Relaxed structures: amorphous Hf56Ta32Ti12 oxide

A learned potential made each cell by melting and quenching, and DFT then relaxed it at 0 K.

A cell of the glass, with its volume free (Hf18O69Ta10Ti4), relaxed in r2SCAN+rVV10:
101
Lattice="10.7917 0 0 0 10.7917 0 0 0 10.7917" pbc="T T T"
O 6.144 3.813 0.018
O 3.317 3.044 0.057
Ti 5.684 5.486 0.085
O 8.573 8.926 0.111
Hf 6.339 1.78 0.159
Hf 2.67 0.916 0.47
O 10.277 7.085 0.465
O 1.775 6.875 0.688
O 10.057 1.466 0.797
Ti 8.512 7.252 0.853
O 3.908 5.394 1.036
Ta 0.929 8.66 1.043
O 9.933 4.183 1.231
O 5.52 9.053 1.403
O 1.214 10.56 1.374
Hf 7.379 9.923 1.656
O 6.612 1.058 1.947
Ta 3.172 3.603 1.886
O 2.043 2.126 2.049
O 6.464 5.493 2.082
O 2.58 8.494 2.267
O 4.835 2.87 2.382
O 1.626 4.752 2.415
Ta 2.771 6.495 2.37
O 3.778 0.125 2.453
O 8.069 8.047 2.491
O 10.555 8.82 2.502
Hf 10.628 0.635 2.638
Ta 10.319 4.236 3.043
O 4.559 7.211 3.009
Ta 4.322 9.189 3.053
O 8.708 10.778 3.144
O 10.068 6.198 3.156
Hf 5.113 1.291 3.516
O 10.445 2.409 3.472
O 3.865 4.964 3.501
O 8.53 4.201 3.708
Ta 5.722 5.681 3.698
O 5.942 10.03 3.718
Ta 9.574 7.721 4.072
O 2.129 6.62 4.15
O 0.85 10.72 4.271
O 6.86 1.6 4.413
O 3.11 2.991 4.743
O 6.526 7.045 4.673
O 3.451 9.22 4.832
Ti 7.877 0.098 4.915
O 0.552 4.385 4.975
O 6.055 4.257 5.075
O 0.272 8.066 5.084
O 8.436 9.078 5.053
Hf 7.805 3.166 5.205
Hf 2.542 4.945 5.157
O 4.467 0.974 5.463
O 8.833 6.789 5.702
Hf 1.413 9.55 5.654
O 8.791 1.345 5.906
O 1.014 1.887 6.232
Ta 7.19 8.02 6.249
O 6.634 10.013 6.232
Ta 2.931 1.995 6.345
O 4.033 5.548 6.449
O 9.064 4.114 6.476
Hf 4.568 9.893 6.502
Ta 0.115 3.532 6.726
O 2.645 0.086 6.815
O 5.332 7.988 6.865
O 2.118 3.834 7.059
O 6.923 2.759 7.18
Hf 5.617 4.304 7.213
O 6.937 5.76 7.356
O 2.751 8.435 7.448
O 0.326 9.775 7.491
O 4.112 2.747 7.742
O 0.195 5.182 7.651
Hf 8.987 5.923 7.7
O 8.098 8.03 7.914
Ti 8.398 1.696 7.979
Hf 3.948 6.95 8.102
O 10.089 2.437 8.255
O 8.522 10.774 8.283
O 4.45 10.241 8.427
O 10.317 7.276 8.574
Hf 2.048 10.031 8.708
Hf 9.613 9.17 8.821
O 4.75 5.021 8.991
O 2.373 5.924 8.989
Hf 2.882 3.94 9.078
O 1.963 1.115 9.4
O 9.328 4.969 9.512
O 8.007 2.237 9.75
O 4.859 7.619 9.723
Hf 0.436 5.915 9.786
O 0.984 3.904 9.934
O 0.495 9.283 10.019
Hf 5.029 9.584 10.225
Hf 9.897 3.009 10.363
O 6.831 10.587 10.528
O 7.203 6.471 10.636
O 2.958 9.641 10.57
O 4.604 0.87 10.716

A cell of the glass, with its volume free (Hf18O69Ta10Ti4), relaxed in r2SCAN+rVV10:
101
Lattice="10.8323 0 0 0 10.8323 0 0 0 10.8323" pbc="T T T"
O 1.338 9.727 0.006
Ta 5.806 10.191 0.424
O 1.507 2.202 0.506
O 6.792 3.499 0.62
O 5.43 6.338 0.643
O 8.701 1.685 0.772
O 5.965 1.239 0.888
Hf 2.376 3.979 0.939
Hf 7.183 5.675 0.899
O 4.235 3.127 1.084
O 7.932 7.588 1.437
O 10.391 8.033 1.409
Hf 4.005 7.313 1.601
O 4.978 9.209 1.783
Ta 1.028 9.382 1.833
O 2.293 0.101 1.87
O 10.161 10.459 1.876
O 0.939 4.286 2.115
O 8.996 5.349 2.14
O 7.283 10.312 2.127
Ta 5.75 2.918 2.299
O 3.316 5.41 2.31
Ta 8.79 0.759 2.432
O 2.081 7.922 2.431
O 6.558 4.68 2.668
Ta 9.125 7.175 2.904
O 7.051 1.815 3.147
O 9.831 2.24 3.131
Hf 10.312 4.301 3.303
O 4.559 1.421 3.368
O 4.894 6.99 3.506
O 10.797 6.306 3.709
Hf 6.002 10.698 3.742
Hf 2.681 0.405 3.837
O 1.695 2.148 3.879
O 1.261 9.743 3.961
O 4.946 3.796 4.091
Ti 3.729 5.515 4.115
O 7.853 6.601 4.218
O 9.718 8.527 4.182
O 4.183 9.825 4.336
O 8.666 0.268 4.467
Hf 1.043 7.761 4.592
O 8.426 3.751 4.695
O 2.342 4.617 4.819
Hf 6.897 4.951 4.769
O 6.661 9.074 4.799
O 2.908 7.236 5.054
Hf 9.517 2.105 5.217
O 0.014 3.719 5.201
Hf 4.808 8.132 5.242
Ti 4.75 2.338 5.36
O 5.913 0.867 5.535
Ta 1.779 2.919 5.637
O 3.16 1.337 5.675
O 5.184 5.893 5.735
Hf 8.543 9.294 5.701
O 0.408 1.462 6.182
O 6.066 3.16 6.425
O 0.338 7.44 6.453
O 3.599 3.45 6.602
O 10.314 9.861 6.742
O 7.401 5.227 6.901
O 8.787 1.639 6.995
O 8.218 7.866 7.12
O 4.957 8.596 7.204
O 7.466 10.264 7.234
Hf 6.823 1.38 7.343
Ti 5.622 5.244 7.5
O 1.371 3.389 7.679
Hf 10.49 0.748 7.974
O 3.516 5.823 8.014
Ta 0.268 8.497 8
O 10.079 4.993 8.074
Hf 8.506 6.186 8.317
O 2.096 8.586 8.264
Ta 3.099 3.969 8.411
Hf 6.679 8.821 8.435
O 5.925 6.704 8.456
O 5.572 0.747 8.74
O 1.423 0.631 8.854
O 5.066 3.998 8.871
Hf 3.782 7.651 8.893
O 7.272 2.481 9.075
O 9.963 2.342 9.156
Ti 0.169 3.994 9.166
O 10.021 9.896 9.191
O 10.26 7.362 9.268
O 3.302 2.38 9.505
O 7.836 7.584 9.683
O 5.173 8.915 9.85
O 1.892 4.642 9.896
O 7.898 5.022 9.914
Hf 5.288 2.245 10.042
O 7.486 9.923 10.29
Ta 8.527 3.093 10.36
Ta 2.233 0.667 10.573
Hf 9.174 8.68 10.64
O 4.054 0.246 10.676
O 10.099 4.165 10.74
O 3.081 7.279 10.658

A cell of the glass, with its volume free (Hf18O67Ta10Ti3), relaxed in r2SCAN+rVV10:
98
Lattice="10.8107 0 0 0 10.8107 0 0 0 10.8107" pbc="T T T"
Ta 3.734 5.991 0.214
O 2.193 10.278 0.251
O 4.886 10.288 0.361
Ta 3.515 0.77 0.526
O 8.811 2.782 0.819
O 2.02 6.12 0.817
O 4.188 7.86 0.883
O 7.819 0.351 0.996
O 0.465 1.939 1.09
Hf 0.166 7.045 1.215
O 8.887 8.303 1.222
O 3.228 2.608 1.414
O 6.463 3.21 1.526
O 7.781 5.868 1.649
Ti 7.509 9.373 1.608
Ti 8.97 4.467 1.778
O 10.532 5.171 1.883
O 4.651 5.54 1.904
O 2.746 0.429 2.369
O 6.411 7.933 2.436
Hf 7.545 1.609 2.484
Hf 1.605 2.117 2.717
Hf 4.697 3.459 2.675
Ta 4.425 7.903 2.832
O 10.584 7.686 3.068
O 2.556 8.195 3.142
O 5.434 1.605 3.15
O 8.301 4.128 3.436
Hf 6.69 5.843 3.401
O 4.572 9.667 3.379
O 7.121 10.468 3.365
O 9.141 1.674 3.575
O 0.452 3.471 3.646
O 2.973 3.322 3.91
O 1.757 5.896 3.888
Hf 2.461 10.067 3.932
O 5.686 4.333 4.09
O 1.061 0.806 4.29
O 5.063 6.978 4.388
Ta 5.694 0.221 4.547
Ti 1.702 4.383 4.743
Hf 9.639 3.124 4.826
Hf 0.455 7.184 4.771
O 10.07 5.379 4.958
O 3.671 0.351 5.149
O 7.493 6.458 5.073
O 0.95 9.19 5.167
O 6.666 1.459 5.577
O 5.565 9.714 5.924
Hf 0.243 0.078 6.101
O 0.58 3.351 6.156
O 7.681 8.629 6.226
O 9.495 1.509 6.263
O 8.314 3.853 6.309
Hf 5.85 7.616 6.26
O 1.734 5.625 6.369
Ta 8.813 5.781 6.378
O 3.64 8.289 6.412
O 10.038 7.273 6.618
Hf 3.823 10.266 7.025
Hf 7.738 2 7.205
O 4.733 6.085 7.221
O 1.78 0.039 7.349
O 9.865 9.88 7.366
O 7.276 6.275 7.542
O 4.601 1.223 7.598
Hf 2.837 6.858 7.581
O 2.809 3.545 7.815
Ta 0.974 4.191 7.848
Ta 8.121 9.353 7.82
O 10.003 5.149 7.915
O 7.345 0.22 8.042
O 1.349 8.207 7.975
O 6.145 3.236 8.341
O 5.929 8.63 8.26
Hf 5.942 5.289 8.647
Ta 4.117 2.531 8.792
Hf 10.612 7.062 8.754
O 1.479 5.755 8.888
O 3.567 9.702 8.965
O 8.71 7.977 9.058
O 8.556 2.212 9.197
O 0.412 3.015 9.242
Hf 1.408 9.821 9.323
O 3.58 7.24 9.468
O 10.618 0.235 9.721
O 2.771 1.54 9.693
O 4.271 4.519 9.834
Ta 4.984 8.698 9.969
O 7.413 4.809 10.051
O 5.82 6.698 10.149
Ta 10.209 1.905 10.343
O 0.526 8.259 10.346
O 5.15 1.94 10.39
Hf 7.017 2.89 10.39
O 9.788 6.224 10.524
Hf 7.863 6.956 10.704
O 6.822 8.829 10.753

A cell of the glass, with its volume free (Hf18O69Ta10Ti4), relaxed in r2SCAN+rVV10:
101
Lattice="10.6755 0 0 0 10.6755 0 0 0 10.6755" pbc="T T T"
Ta 6.019 10.49 0.072
O 10.384 1.451 0.23
O 8.932 6.489 0.217
O 10.344 4.149 0.326
Ti 1.476 0.941 0.4
O 3.579 7.037 0.459
O 6.558 8.561 0.548
O 1.181 8.053 0.678
Hf 8.317 4.522 0.837
O 4.34 9.949 0.762
O 3.268 1.421 0.93
Ta 9.939 7.945 1.152
Ta 3.288 3.329 1.343
O 2.205 4.942 1.32
Hf 8.826 0.733 1.389
O 1.535 10.553 1.847
O 6.866 0.06 1.949
O 8.438 2.642 1.888
O 1.436 2.683 1.923
O 5.805 6.667 1.948
O 9.569 9.645 1.942
Ti 0.527 4.264 1.979
O 0.235 6.408 2.063
Hf 2.267 6.843 2.148
Ta 3.395 10.436 2.352
O 7.066 4.571 2.566
Hf 6.847 8.315 2.604
O 4.37 3.86 2.675
O 9.46 4.686 2.694
O 8.663 7.391 2.729
O 3.124 8.556 2.673
O 5.133 9.541 3.358
O 4.164 1.139 3.478
Hf 5.497 5.302 3.601
O 3.657 6.306 3.63
Ta 8.164 3.395 3.751
O 1.118 4.866 3.811
O 8.285 1.268 3.876
Hf 6.255 0.59 3.984
Hf 10.046 6.298 4.011
O 1.114 7.649 3.991
O 6.296 2.742 4.196
Ti 4.257 8.006 4.223
O 5.987 7.281 4.288
O 7.418 9.476 4.346
O 10.417 0.008 4.357
O 10.056 2.916 4.413
O 2.433 10.232 4.396
O 8.296 5.165 4.795
Ta 0.823 9.285 4.935
Ti 9.551 1.326 5.244
O 9.674 8.126 5.192
Ta 3.229 1.187 5.421
O 1.463 1.867 5.501
O 3.979 2.861 5.499
Hf 1.047 3.87 5.57
O 5.562 5.078 5.674
O 5.401 0.518 5.798
O 8.052 2.979 5.875
O 10.469 5.492 5.902
O 3.791 8.365 5.893
Ta 8.067 8.765 6.013
O 8.343 0.116 6.25
Hf 5.86 3.091 6.301
Ta 8.853 4.667 6.712
O 6.285 8.416 6.731
O 0.827 9.636 6.737
O 2.35 4.426 6.934
O 8.2 6.737 6.861
O 3.248 0.395 7.122
O 10.252 3.252 7.107
Hf 6.047 6.351 7.326
Hf 4.601 9.614 7.325
O 7.009 4.529 7.647
O 6.757 1.999 7.903
O 8.758 9.103 7.872
O 4.626 3.299 7.996
Hf 7.865 0.454 8.272
O 9.816 1.014 8.434
O 9.487 5.139 8.54
O 0.472 7.767 8.588
Hf 0.065 9.786 8.6
Ta 2.967 4.218 8.681
O 4.689 5.84 8.701
O 3.77 8.532 8.713
O 6.013 10.192 8.817
Hf 9.003 7.129 8.893
O 6.945 7.089 9.054
Hf 10.2 3.025 9.25
O 2.065 5.708 9.31
O 1.655 2.932 9.382
Hf 6.103 3.318 9.455
Hf 2.266 7.63 9.632
O 1.567 10.337 9.753
O 8.217 3.14 9.905
O 9.576 8.788 10.143
O 7.987 0.238 10.323
O 4.119 3.826 10.4
O 5.779 1.69 10.599
O 6.511 4.946 10.648
Hf 5.551 6.762 10.584
